Relaxed surfaces of SnPd3 (Pm-3m)

Miller indices refer to the conventional cell with roughly a = 4.0 Å. A slab's termination, or an adsorbate's site, needn't be the most stable one. Unless it was free, the lattice is the bulk crystal's, which may come from another functional.

A (111) slab with O added as an adsorbate (OPd36Sn12), relaxed in RPBE with the first 24 atoms held:
49
Lattice="8.6438 4.9905 0 0 9.981 0 0 0 21.3376" pbc="T T F"
Sn 0 0 5.914
Pd 1.442 2.494 5.934
Pd 4.32 2.494 5.934
Pd 0 4.992 5.934
Sn 2.881 4.99 5.914
Pd 5.763 4.992 5.934
Pd 1.439 7.485 5.934
Pd 4.323 7.485 5.934
Pd 7.202 7.485 5.934
Pd 2.881 9.983 5.934
Sn 5.763 9.981 5.914
Pd 7.205 12.475 5.934
Sn 0 3.327 8.214
Sn 5.763 3.327 8.214
Sn 2.881 8.317 8.214
Pd 1.443 0.833 8.26
Pd 2.881 3.324 8.26
Pd 1.438 5.824 8.26
Pd 4.324 5.824 8.26
Pd 7.201 5.824 8.26
Pd 0 8.315 8.26
Pd 5.763 8.315 8.26
Pd 4.32 10.814 8.26
Pd 7.205 10.814 8.26
Pd 0.003 1.665 10.59
Sn 2.881 1.679 10.647
Pd 1.465 4.157 10.619
Pd 4.297 4.157 10.619
Pd 7.187 4.152 10.559
Sn 0.007 6.646 10.623
Sn 5.756 6.646 10.623
Pd 2.881 6.681 10.553
Pd 7.219 9.142 10.559
Pd 1.437 9.16 10.568
Pd 4.325 9.16 10.568
Pd 5.759 11.646 10.59
Pd 5.764 4.976 12.887
Pd 1.442 7.498 12.897
Pd 4.321 7.498 12.897
Pd 7.185 7.485 12.891
Pd 2.881 9.951 12.905
Sn 5.775 9.953 12.912
Pd 8.643 9.967 12.887
Pd 7.221 12.475 12.891
Sn 8.631 14.944 12.912
Pd 1.369 2.395 12.95
Sn 2.881 5.099 13.004
Pd 4.394 12.376 12.95
O 2.881 3.349 14.134

A (111) slab with O added as an adsorbate (OPd36Sn12), relaxed in RPBE with the first 24 atoms held:
49
Lattice="8.6438 4.9905 0 0 9.981 0 0 0 21.3376" pbc="T T F"
Sn 0 0 5.914
Pd 1.442 2.494 5.934
Pd 4.32 2.494 5.934
Pd 0 4.992 5.934
Sn 2.881 4.99 5.914
Pd 5.763 4.992 5.934
Pd 1.439 7.485 5.934
Pd 4.323 7.485 5.934
Pd 7.202 7.485 5.934
Pd 2.881 9.983 5.934
Sn 5.763 9.981 5.914
Pd 7.205 12.475 5.934
Sn 0 3.327 8.214
Sn 5.763 3.327 8.214
Sn 2.881 8.317 8.214
Pd 1.443 0.833 8.26
Pd 2.881 3.324 8.26
Pd 1.438 5.824 8.26
Pd 4.324 5.824 8.26
Pd 7.201 5.824 8.26
Pd 0 8.315 8.26
Pd 5.763 8.315 8.26
Pd 4.32 10.814 8.26
Pd 7.205 10.814 8.26
Pd 0.019 1.675 10.575
Sn 2.882 1.664 10.608
Pd 1.446 4.176 10.573
Pd 4.341 4.186 10.584
Pd 7.234 4.176 10.646
Sn 5.779 6.635 10.621
Pd 2.882 6.67 10.563
Pd 4.34 9.145 10.573
Pd 7.217 9.142 10.563
Pd 1.46 9.16 10.575
Pd 5.796 11.648 10.584
Sn 8.635 11.668 10.621
Pd 1.446 2.547 12.909
Pd 4.274 2.468 12.866
Sn 2.849 4.998 12.923
Pd 1.417 7.475 12.871
Pd 4.313 7.454 12.88
Pd 7.183 7.471 12.871
Sn 5.753 9.949 12.923
Pd 2.929 9.96 12.909
Pd 8.612 9.99 12.88
Sn 0.181 0.104 12.997
Pd 5.663 4.941 12.987
Pd 7.111 12.414 12.987
O 7.319 4.226 14.14

A (111) slab with OH added as an adsorbate (HOPd36Sn12), relaxed in RPBE with the first 24 atoms held:
50
Lattice="8.6438 4.9905 0 0 9.981 0 0 0 21.3376" pbc="T T F"
Sn 0 0 5.914
Pd 1.442 2.494 5.934
Pd 4.32 2.494 5.934
Pd 0 4.992 5.934
Sn 2.881 4.99 5.914
Pd 5.763 4.992 5.934
Pd 1.439 7.485 5.934
Pd 4.323 7.485 5.934
Pd 7.202 7.485 5.934
Pd 2.881 9.983 5.934
Sn 5.763 9.981 5.914
Pd 7.205 12.475 5.934
Sn 0 3.327 8.214
Sn 5.763 3.327 8.214
Sn 2.881 8.317 8.214
Pd 1.443 0.833 8.26
Pd 2.881 3.324 8.26
Pd 1.438 5.824 8.26
Pd 4.324 5.824 8.26
Pd 7.201 5.824 8.26
Pd 0 8.315 8.26
Pd 5.763 8.315 8.26
Pd 4.32 10.814 8.26
Pd 7.205 10.814 8.26
Pd 2.881 6.692 10.538
Pd 0.005 1.666 10.585
Sn 2.881 1.671 10.64
Pd 1.469 4.157 10.621
Pd 4.294 4.157 10.621
Pd 7.183 4.154 10.563
Sn 0.006 6.646 10.617
Sn 5.756 6.646 10.617
Pd 7.223 9.144 10.563
Pd 1.436 9.157 10.572
Pd 4.326 9.157 10.572
Pd 5.758 11.647 10.585
Pd 1.348 2.36 12.921
Pd 0.015 4.974 12.892
Pd 5.747 4.974 12.892
Pd 1.441 7.489 12.895
Pd 4.322 7.489 12.895
Pd 7.169 7.485 12.889
Pd 2.881 9.926 12.899
Sn 5.793 9.944 12.909
Pd 4.414 12.341 12.921
Pd 7.237 12.476 12.889
Sn 8.614 14.934 12.909
Sn 2.881 5.104 12.966
O 2.881 3.338 14.387
H 2.881 3.286 15.359

A (111) slab with OH added as an adsorbate (HOPd36Sn12), relaxed in RPBE with the first 24 atoms held:
50
Lattice="8.6438 4.9905 0 0 9.981 0 0 0 21.3376" pbc="T T F"
Sn 0 0 5.914
Pd 1.442 2.494 5.934
Pd 4.32 2.494 5.934
Pd 0 4.992 5.934
Sn 2.881 4.99 5.914
Pd 5.763 4.992 5.934
Pd 1.439 7.485 5.934
Pd 4.323 7.485 5.934
Pd 7.202 7.485 5.934
Pd 2.881 9.983 5.934
Sn 5.763 9.981 5.914
Pd 7.205 12.475 5.934
Sn 0 3.327 8.214
Sn 5.763 3.327 8.214
Sn 2.881 8.317 8.214
Pd 1.443 0.833 8.26
Pd 2.881 3.324 8.26
Pd 1.438 5.824 8.26
Pd 4.324 5.824 8.26
Pd 7.201 5.824 8.26
Pd 0 8.315 8.26
Pd 5.763 8.315 8.26
Pd 4.32 10.814 8.26
Pd 7.205 10.814 8.26
Pd 1.455 9.124 10.547
Sn 2.873 1.663 10.616
Pd 4.306 4.134 10.562
Pd 1.406 4.162 10.55
Pd 7.204 4.165 10.581
Pd 2.898 6.646 10.581
Pd 8.641 6.617 10.634
Sn 5.777 6.665 10.625
Pd 7.185 9.116 10.608
Pd 4.316 9.156 10.572
Pd 5.772 11.647 10.575
Sn 8.641 11.653 10.615
Pd 5.671 5.002 12.844
Pd 1.466 2.543 12.865
Sn 2.85 5.004 12.901
Pd 1.445 7.493 12.898
Pd 4.296 7.525 12.9
Pd 2.837 9.995 12.885
Sn 5.744 10.004 12.921
Pd 8.641 10.017 12.883
Pd 4.337 12.459 12.901
Pd 7.206 12.515 12.9
Pd 7.178 7.568 12.957
Sn 0.016 9.94 13.027
O 7.832 6.096 14.702
H 7.112 5.637 15.177

A (111) slab with OH added as an adsorbate (HOPd36Sn12), relaxed in RPBE with the first 24 atoms held:
50
Lattice="8.6438 4.9905 0 0 9.981 0 0 0 21.3376" pbc="T T F"
Sn 0 0 5.914
Pd 1.442 2.494 5.934
Pd 4.32 2.494 5.934
Pd 0 4.992 5.934
Sn 2.881 4.99 5.914
Pd 5.763 4.992 5.934
Pd 1.439 7.485 5.934
Pd 4.323 7.485 5.934
Pd 7.202 7.485 5.934
Pd 2.881 9.983 5.934
Sn 5.763 9.981 5.914
Pd 7.205 12.475 5.934
Sn 0 3.327 8.214
Sn 5.763 3.327 8.214
Sn 2.881 8.317 8.214
Pd 1.443 0.833 8.26
Pd 2.881 3.324 8.26
Pd 1.438 5.824 8.26
Pd 4.324 5.824 8.26
Pd 7.201 5.824 8.26
Pd 0 8.315 8.26
Pd 5.763 8.315 8.26
Pd 4.32 10.814 8.26
Pd 7.205 10.814 8.26
Pd 0 1.68 10.555
Pd 1.445 4.151 10.562
Pd 4.334 4.155 10.57
Sn 5.753 6.649 10.626
Pd 2.852 6.661 10.613
Pd 1.441 9.133 10.588
Pd 4.31 9.145 10.57
Pd 7.199 9.141 10.562
Sn 2.891 11.64 10.626
Pd 5.792 11.652 10.613
Pd 7.203 14.123 10.588
Sn 0 6.667 10.652
Sn 0 0.078 12.85
Pd 1.453 2.506 12.889
Pd 0 4.938 12.864
Sn 2.904 4.979 12.909
Pd 5.776 4.978 12.899
Pd 4.311 7.486 12.902
Pd 7.19 7.497 12.889
Pd 2.868 9.968 12.899
Sn 5.74 9.969 12.909
Pd 4.333 12.476 12.902
Pd 1.427 7.431 13.005
Pd 7.217 12.422 13.005
O 0 7.264 14.721
H 0 8.128 15.167
